Relaxed structures: F-43m InP(110) on P42/mnm GeO2(110)

3 cells of InP(110) on 4 of GeO2(110), with [001] along [001]; the film is strained by −0.3% and −2.3% in the plane and +1.3% along its normal. The learned potential PET-MAD placed the film on the substrate, for up to three pairs of terminations. DFT then relaxed up to 6 Å on each side of the interface, with the rest of the substrate held and the rest of the film rigid, and the same atoms of each slab alone.

The strained slab of F-43m InP(110) alone (33 In and 33 P atoms), relaxed in r2SCAN+rVV10:
66
Lattice="5.7505 0 0 0 12.4438 0 0 0 34.56" pbc="T T F"
P 3.153 0.004 6.499
P 3.153 4.152 6.499
P 3.153 8.3 6.499
In 4.391 2.078 7.162
In 4.391 6.226 7.162
In 4.391 10.374 7.162
In 1.936 0.002 8.757
In 1.936 4.151 8.757
In 1.936 8.298 8.757
P 0.476 2.076 8.877
P 0.476 6.224 8.877
P 0.476 10.372 8.877
P 3.324 0.002 10.929
P 3.324 4.15 10.929
P 3.324 8.298 10.929
In 4.788 2.076 10.986
In 4.788 6.224 10.986
In 4.788 10.372 10.986
In 1.934 0 13.064
P 0.48 2.075 13.063
In 1.934 4.148 13.064
P 0.48 6.223 13.063
In 1.934 8.296 13.064
P 0.48 10.371 13.063
P 3.356 0.001 15.172
In 4.809 2.074 15.172
P 3.356 4.149 15.172
In 4.809 6.222 15.172
P 3.356 8.297 15.172
In 4.809 10.37 15.172
In 1.934 0 17.28
P 0.48 2.075 17.28
In 1.934 4.148 17.28
P 0.48 6.223 17.28
In 1.934 8.296 17.28
P 0.48 10.371 17.28
P 3.356 0.001 19.388
In 4.809 2.074 19.388
P 3.356 4.149 19.388
In 4.809 6.222 19.388
P 3.356 8.297 19.388
In 4.809 10.37 19.388
In 1.934 0 21.497
P 0.48 2.075 21.496
In 1.934 4.148 21.497
P 0.48 6.223 21.496
In 1.934 8.296 21.497
P 0.48 10.371 21.496
P 3.324 0.003 23.628
In 4.787 2.078 23.569
P 3.324 4.151 23.628
In 4.787 6.226 23.569
P 3.324 8.299 23.628
In 4.787 10.374 23.569
P 0.472 2.078 25.684
P 0.472 6.226 25.684
P 0.472 10.374 25.684
In 1.923 0.004 25.788
In 1.923 4.152 25.788
In 1.923 8.3 25.788
In 4.391 2.082 27.392
In 4.391 6.229 27.392
In 4.391 10.377 27.392
P 3.157 0.006 28.048
P 3.157 4.154 28.048
P 3.157 8.302 28.048
